Relaxed point defects in AlGeSe (R-3m)

Each is one defect in a periodic cell, named by the atoms that it adds and removes. Nearby atoms may have rearranged, and its site needn't be the most stable one. Unless it was free, the lattice is the bulk crystal's, which may come from another functional.

One interstitial Al atom (Al17Ge16Se16, charge +1), relaxed in r2SCAN+rVV10:
49
Lattice="1.9296 -10.0264 0 -9.6479 -3.3421 0 0 -4.4562 -11.2471" pbc="T T T"
Ge -1.934 -12.271 -10.955
Ge -7.706 -15.581 -10.793
Ge -3.91 -15.586 -10.784
Ge -5.81 -12.277 -10.785
Ge -7.719 -8.909 -10.767
Ge -3.853 -8.93 -10.765
Ge -0.003 -8.904 -10.85
Ge -1.885 -5.559 -10.768
Al -1.952 -12.272 -8.556
Al -7.666 -15.614 -8.352
Al -5.866 -12.307 -8.352
Al -0.01 -8.868 -8.404
Al -7.716 -8.914 -8.318
Al -3.857 -8.87 -8.342
Al -5.871 -5.6 -8.347
Al -1.856 -5.588 -8.335
Se -3.874 -11.165 -7.395
Se -0.036 -11.156 -7.41
Se -3.874 -4.458 -7.393
Se -7.749 -11.149 -7.267
Se -5.789 -7.804 -7.251
Se -5.802 -14.485 -7.195
Se -1.921 -7.801 -7.25
Se 0.013 -4.441 -7.228
Al -1.928 -12.282 -5.626
Se -7.703 -13.369 -4.058
Se -5.801 -10.05 -4.024
Se -7.688 -6.681 -3.986
Se -3.865 -6.685 -3.999
Se 0.006 -6.686 -3.999
Se -1.916 -10.03 -3.867
Se -1.914 -3.327 -3.854
Se -3.819 -13.363 -3.837
Al -5.841 -12.243 -2.899
Al -7.717 -8.915 -2.932
Al -3.929 -8.903 -2.919
Al 0.077 -8.893 -2.906
Al -1.927 -5.621 -2.907
Al 0.08 -2.179 -2.9
Al -5.778 -5.624 -2.845
Al -1.905 -12.233 -2.696
Ge -5.799 -12.278 -0.459
Ge -7.716 -8.922 -0.483
Ge -3.9 -8.931 -0.486
Ge 0.052 -8.93 -0.469
Ge -1.934 -5.557 -0.484
Ge 0.025 -2.213 -0.469
Ge -5.784 -5.584 -0.399
Ge -3.854 -2.218 -0.297

One interstitial Ge atom (Al16Ge17Se16, charge -1, atomic moments summing to 0.5 μB), loosely relaxed in r2SCAN+rVV10:
49
Lattice="1.9296 -10.0264 0 -9.6479 -3.3421 0 0 -4.4562 -11.2471" pbc="T T T"
Ge -7.666 -15.596 -10.884
Ge -5.821 -12.245 -10.858
Ge -3.841 -15.59 -10.827
Ge -1.839 -12.212 -10.76
Ge -7.679 -8.934 -10.793
Ge -3.787 -8.872 -10.787
Ge -1.911 -5.606 -10.8
Ge 0.3 -9.876 -9.396
Al -6.863 -12.586 -8.662
Al -7.872 -15.313 -8.372
Al -5.824 -5.445 -8.39
Al -1.761 -11.862 -8.282
Al -3.807 -8.89 -8.31
Al -7.775 -8.839 -8.337
Al -1.967 -5.485 -8.338
Se -3.81 -11.041 -7.395
Se -5.82 -7.706 -7.377
Se -3.888 -4.291 -7.42
Se -0.056 -4.307 -7.401
Se -5.846 -14.404 -7.321
Al -0.14 -8.87 -7.33
Se -7.707 -10.94 -7.01
Se -2.134 -7.56 -7.022
Se 0.019 -11.297 -6.612
Se -5.607 -10.101 -4.169
Se -7.681 -6.671 -4.051
Se -3.936 -6.746 -4.078
Se -3.796 -13.401 -4.035
Se -7.662 -13.338 -4.007
Se -0.009 -6.745 -4.05
Se -1.892 -3.376 -3.96
Se -1.899 -10.009 -3.947
Al -7.591 -8.997 -3.225
Al -5.707 -12.254 -2.962
Al -1.992 -5.649 -3.045
Al 0.045 -2.221 -2.959
Al -1.904 -12.261 -2.937
Al -3.85 -8.907 -2.875
Al 0.045 -8.927 -2.897
Al -5.762 -5.578 -2.915
Ge -7.487 -9.044 -0.853
Ge -2.024 -5.652 -0.656
Ge -5.727 -12.293 -0.504
Ge 0.043 -8.936 -0.461
Ge -5.727 -5.551 -0.456
Ge -3.837 -2.22 -0.501
Ge 0.045 -2.184 -0.526
Ge -3.811 -8.883 -0.398
Ge 0.089 -4.56 -0.357

Ge in place of one Al atom (Al15Ge17Se16, charge -5), loosely relaxed in r2SCAN+rVV10:
48
Lattice="1.9296 -10.0264 0 -9.6479 -3.3421 0 0 -4.4562 -11.2471" pbc="T T T"
Ge 0.03 -8.897 -11.029
Ge -3.894 -15.538 -10.872
Ge -7.725 -15.573 -10.787
Ge -1.926 -5.598 -10.779
Ge -5.803 -12.262 -10.694
Ge -1.888 -12.234 -10.732
Ge -7.748 -8.869 -10.719
Ge -3.903 -8.903 -10.739
Ge 0.77 -8.482 -8.735
Al -5.937 -5.597 -8.414
Al -7.87 -15.633 -8.3
Al -1.942 -12.227 -8.277
Al -6.407 -12.139 -8.259
Al -7.984 -9.49 -8.307
Al -3.958 -8.875 -8.258
Al -1.999 -5.721 -8.3
Se -3.975 -11.177 -7.433
Se -5.995 -7.803 -7.443
Se -3.994 -4.501 -7.398
Se -5.913 -14.506 -7.33
Se -0.088 -4.567 -7.343
Se -2.132 -7.808 -7.186
Se -0.075 -11.382 -7.111
Se -7.351 -10.873 -6.363
Se -7.64 -13.313 -4.061
Se -3.806 -13.369 -3.96
Se -1.818 -10.042 -4.043
Se -5.561 -9.939 -4.021
Se -7.662 -6.673 -3.994
Se -3.855 -6.646 -4.047
Se 0.031 -6.68 -3.93
Se -1.884 -3.37 -3.938
Al -7.575 -8.924 -2.964
Al -5.731 -12.163 -2.939
Al -1.88 -12.241 -2.898
Al 0.07 -8.924 -2.914
Al -3.697 -8.844 -2.863
Al -1.935 -5.612 -2.855
Al 0.059 -2.171 -2.934
Al -5.747 -5.588 -2.846
Ge -7.645 -8.929 -0.565
Ge -5.805 -12.247 -0.513
Ge 0.012 -8.931 -0.455
Ge -3.826 -8.821 -0.455
Ge -3.87 -2.229 -0.458
Ge 0.029 -2.169 -0.544
Ge -5.832 -5.583 -0.412
Ge -1.971 -5.572 -0.439

Ge in place of one Al atom (Al15Ge17Se16, charge -4, atomic moments summing to 0.4 μB), loosely relaxed in r2SCAN+rVV10:
48
Lattice="1.9296 -10.0264 0 -9.6479 -3.3421 0 0 -4.4562 -11.2471" pbc="T T T"
Ge -0.016 -8.915 -11.042
Ge -7.734 -15.572 -10.768
Ge -3.892 -15.551 -10.847
Ge -3.899 -8.906 -10.752
Ge -1.922 -5.588 -10.786
Ge -5.836 -12.233 -10.7
Ge -1.891 -12.245 -10.729
Ge -7.749 -8.914 -10.737
Ge 0.797 -8.451 -8.786
Al -5.884 -5.595 -8.396
Al -7.86 -15.61 -8.288
Al -1.906 -12.213 -8.272
Al -8.002 -9.399 -8.292
Al -3.917 -8.896 -8.274
Al -1.985 -5.716 -8.311
Al -6.353 -12.222 -8.241
Se -5.951 -7.804 -7.451
Se -3.941 -11.19 -7.435
Se -3.952 -4.489 -7.381
Se -5.881 -14.521 -7.313
Se -0.092 -4.537 -7.326
Se -2.052 -7.836 -7.25
Se -0.051 -11.295 -7.139
Se -7.27 -10.836 -6.462
Se -7.662 -13.313 -4.057
Se -3.865 -6.673 -4.057
Se -3.824 -13.367 -3.953
Se -1.867 -10.025 -3.98
Se -7.679 -6.685 -4.007
Se -1.91 -3.363 -3.957
Se -5.597 -9.975 -3.948
Se 0.019 -6.675 -3.947
Al -7.612 -8.926 -2.952
Al 0.04 -2.174 -2.96
Al -5.755 -12.211 -2.893
Al -1.893 -12.245 -2.887
Al 0.055 -8.913 -2.908
Al -5.764 -5.59 -2.874
Al -1.95 -5.601 -2.888
Al -3.752 -8.835 -2.824
Ge 0.012 -2.183 -0.561
Ge -5.814 -12.264 -0.458
Ge -7.668 -8.931 -0.546
Ge 0.013 -8.924 -0.456
Ge -1.997 -5.599 -0.471
Ge -3.851 -8.828 -0.403
Ge -5.82 -5.573 -0.439
Ge -3.867 -2.228 -0.45

Se in place of one Ge atom (Al16Ge15Se17, charge -5, atomic moments summing to 0.4 μB), loosely relaxed in r2SCAN+rVV10:
48
Lattice="1.9296 -10.0264 0 -9.6479 -3.3421 0 0 -4.4562 -11.2471" pbc="T T T"
Ge -7.772 -15.453 -10.954
Ge -3.887 -15.631 -10.889
Ge -5.943 -12.286 -10.907
Ge -1.929 -12.217 -10.916
Ge -7.823 -9.024 -10.935
Ge -3.667 -8.983 -10.932
Ge -1.751 -5.675 -10.918
Se -0.075 -9.768 -9.282
Al -8.001 -15.247 -8.485
Al -5.778 -12.126 -8.458
Al -1.615 -11.795 -8.506
Al -7.744 -8.873 -8.502
Al -3.766 -8.788 -8.471
Al -5.811 -5.477 -8.46
Al -1.958 -5.504 -8.47
Se -1.977 -14.355 -7.525
Se -5.808 -7.72 -7.472
Se 0.008 -4.363 -7.506
Se -5.843 -14.37 -7.416
Se -3.767 -11.013 -7.428
Se -7.525 -10.941 -7.208
Se -2.105 -7.571 -7.162
Al 0.011 -9.098 -7.018
Se 0.004 -11.696 -6.646
Se -5.725 -10.149 -4.11
Se -3.975 -6.807 -4.122
Se 0.021 -6.764 -4.086
Se -7.698 -13.483 -3.951
Se -3.849 -13.445 -3.984
Se -1.943 -10.088 -3.959
Se -7.72 -6.737 -4.045
Se -1.944 -3.495 -3.877
Al -5.792 -12.309 -2.923
Al -1.911 -12.346 -2.884
Al -7.657 -9.005 -2.932
Al -3.909 -8.964 -2.918
Al 0.025 -8.937 -2.947
Al -2.004 -5.795 -2.905
Al -5.809 -5.676 -2.913
Al 0.017 -2.378 -2.708
Ge -8.103 -8.696 -0.553
Ge -1.549 -5.504 -0.572
Ge -5.86 -12.281 -0.482
Ge 0.006 -8.971 -0.505
Ge -3.911 -8.906 -0.461
Ge -5.727 -5.558 -0.465
Ge -3.806 -2.236 -0.456
Ge 0.052 -2.887 -0.298
